Relaxed structures: Fm-3m BaSe(100) on P3221 SiO2(01-11)

3 cells of BaSe(100) on 2 of SiO2(01-11), with [011] along [2-1-10]; the film is strained by +4.3% and −2.4% in the plane and −0.1% along its normal. The learned potential PET-MAD placed the film on the substrate, for up to three pairs of terminations. DFT then relaxed up to 6 Å on each side of the interface, with the rest of the substrate held and the rest of the film rigid, and the same atoms of each slab alone.

The interface (18 Ba, 72 O, 18 Se and 36 Si atoms), relaxed in r2SCAN+rVV10:
144
Lattice="4.874 0 0 0 13.6808 0 0 0 51.2" pbc="T T F"
O 3.545 5.478 6.807
O 1.108 12.318 6.807
O 1.809 3.472 7.606
O 4.245 10.313 7.606
Si 2.731 4.816 7.921
Si 0.294 11.656 7.921
O 4.761 1.616 8.071
O 2.324 8.456 8.071
Si 1.31 2.265 8.491
Si 3.747 9.106 8.491
O 2.303 0.99 8.62
O 4.74 7.83 8.62
O 1.646 5.864 8.71
O 4.083 12.705 8.71
Si 3.807 0.562 8.776
Si 1.37 7.403 8.776
O 3.58 4.306 9.279
O 1.143 11.146 9.279
O 1.1 2.708 10.052
O 3.537 9.549 10.052
O 4.152 0.84 10.722
O 1.715 7.68 10.722
Si 3.594 4.703 10.81
Si 1.157 11.543 10.81
O 4.586 5.973 11.094
O 2.149 12.813 11.094
Si 0.173 2.236 11.244
Si 2.61 9.077 11.244
O 2.179 5.136 11.445
O 4.616 11.976 11.445
O 4.017 3.386 11.673
Si 1.16 6.329 11.664
O 1.58 10.226 11.673
Si 3.597 13.17 11.664
O 1.107 1.922 12.5
O 3.544 8.762 12.5
O 1.107 6.646 13.24
O 3.544 13.487 13.24
Si 1.132 2.183 14.095
Si 3.569 9.024 14.095
O 4.112 5.115 14.244
O 1.675 11.955 14.244
O 2.092 3.444 14.416
O 4.529 10.285 14.416
Si 0.173 6.402 14.531
Si 2.61 13.242 14.531
O 4.529 2.519 14.646
O 2.092 9.36 14.646
O 1.675 0.849 14.818
O 4.112 7.689 14.818
Si 3.569 3.78 14.966
Si 1.132 10.621 14.966
O 1.107 6.158 15.821
O 3.544 12.998 15.821
O 3.544 4.042 16.562
O 1.107 10.882 16.562
Si 1.132 6.419 17.417
Si 3.569 13.259 17.417
O 1.675 2.51 17.565
O 4.112 9.351 17.565
O 4.529 0.84 17.737
O 2.092 7.68 17.737
Si 2.61 3.797 17.852
Si 0.173 10.638 17.852
O 4.529 6.755 17.967
O 2.092 13.595 17.967
O 1.675 5.085 18.139
O 4.112 11.925 18.139
Si 1.132 1.176 18.288
Si 3.569 8.016 18.288
O 3.544 3.553 19.143
O 1.107 10.393 19.143
O 1.107 1.437 19.883
O 3.544 8.277 19.883
Si 3.574 3.879 20.726
Si 1.153 10.719 20.726
O 2.125 11.987 20.941
O 4.534 5.174 20.987
O 4.168 13.635 20.995
Si 0.215 1.256 21.197
O 2.049 4.197 21.165
O 1.749 6.814 21.21
Si 2.69 8.13 21.255
O 4.558 11.044 21.31
O 4.134 2.538 21.43
O 1.743 9.414 21.477
Si 3.557 12.286 21.628
Si 1.114 5.405 21.666
O 1.234 1.148 22.453
O 3.7 8.03 22.54
O 3.37 12.49 23.198
O 3.519 4.215 23.32
O 0.939 5.416 23.31
Si 1.107 1.254 24.063
Si 4.498 5.185 24.224
Si 3.615 8.092 24.152
O 4.436 1.677 24.367
Si 3.523 3 24.435
O 1.557 10.977 24.366
O 2.017 2.496 24.634
Si 2.544 12.285 24.584
O 2.128 8.403 24.674
O 1.498 13.551 24.736
O 3.982 6.611 24.763
O 4.587 9.143 24.896
Si 1.232 9.663 25.224
O 4.359 4.062 25.464
O 3.512 12.117 25.789
Se 1.545 9.906 27.454
Ba 4.108 7.605 27.771
Ba 4.44 12.684 27.866
Se 1.937 1.162 28.142
Ba 4.336 3.311 28.1
Se 1.745 5.573 28.051
Se 4.231 7.909 31.133
Se 4.255 12.347 31.24
Ba 1.847 1.022 31.295
Se 4.268 3.322 31.342
Ba 1.811 5.585 31.258
Ba 1.802 10.132 31.26
Se 1.817 1.022 34.55
Ba 4.254 3.302 34.55
Se 1.817 5.582 34.55
Ba 4.254 7.862 34.55
Se 1.817 10.142 34.55
Ba 4.254 12.423 34.55
Ba 1.817 1.022 37.851
Se 4.254 3.302 37.851
Ba 1.817 5.582 37.851
Se 4.254 7.862 37.851
Ba 1.817 10.142 37.851
Se 4.254 12.423 37.851
Se 1.817 1.028 41.154
Ba 4.258 3.308 41.16
Se 1.817 5.588 41.154
Ba 4.258 7.868 41.16
Se 1.817 10.149 41.154
Ba 4.258 12.428 41.16
Ba 1.819 1.026 44.373
Se 4.255 3.308 44.398
Ba 1.819 5.587 44.373
Se 4.255 7.868 44.398
Ba 1.819 10.147 44.373
Se 4.255 12.428 44.398

The strained slab of Fm-3m BaSe(100) alone (18 Ba and 18 Se atoms), relaxed in r2SCAN+rVV10:
36
Lattice="4.874 0 0 0 13.6808 0 0 0 30.24" pbc="T T F"
Se 1.846 1.031 6.923
Ba 4.284 3.309 6.947
Se 1.846 5.591 6.923
Ba 4.284 7.869 6.947
Se 1.846 10.151 6.923
Ba 4.284 12.43 6.947
Ba 1.846 1.028 10.161
Se 4.282 3.31 10.167
Ba 1.846 5.588 10.161
Se 4.282 7.87 10.167
Ba 1.846 10.148 10.161
Se 4.282 12.431 10.167
Se 1.845 1.024 13.469
Ba 4.282 3.304 13.469
Se 1.845 5.585 13.469
Ba 4.282 7.865 13.469
Se 1.845 10.145 13.469
Ba 4.282 12.425 13.469
Ba 1.845 1.024 16.77
Se 4.282 3.304 16.77
Ba 1.845 5.585 16.77
Se 4.282 7.865 16.77
Ba 1.845 10.145 16.77
Se 4.282 12.425 16.77
Se 1.845 1.03 20.073
Ba 4.286 3.31 20.079
Se 1.845 5.591 20.073
Ba 4.286 7.87 20.079
Se 1.845 10.151 20.073
Ba 4.286 12.431 20.079
Ba 1.847 1.029 23.292
Se 4.283 3.31 23.317
Ba 1.847 5.589 23.292
Se 4.283 7.87 23.317
Ba 1.847 10.149 23.292
Se 4.283 12.431 23.317
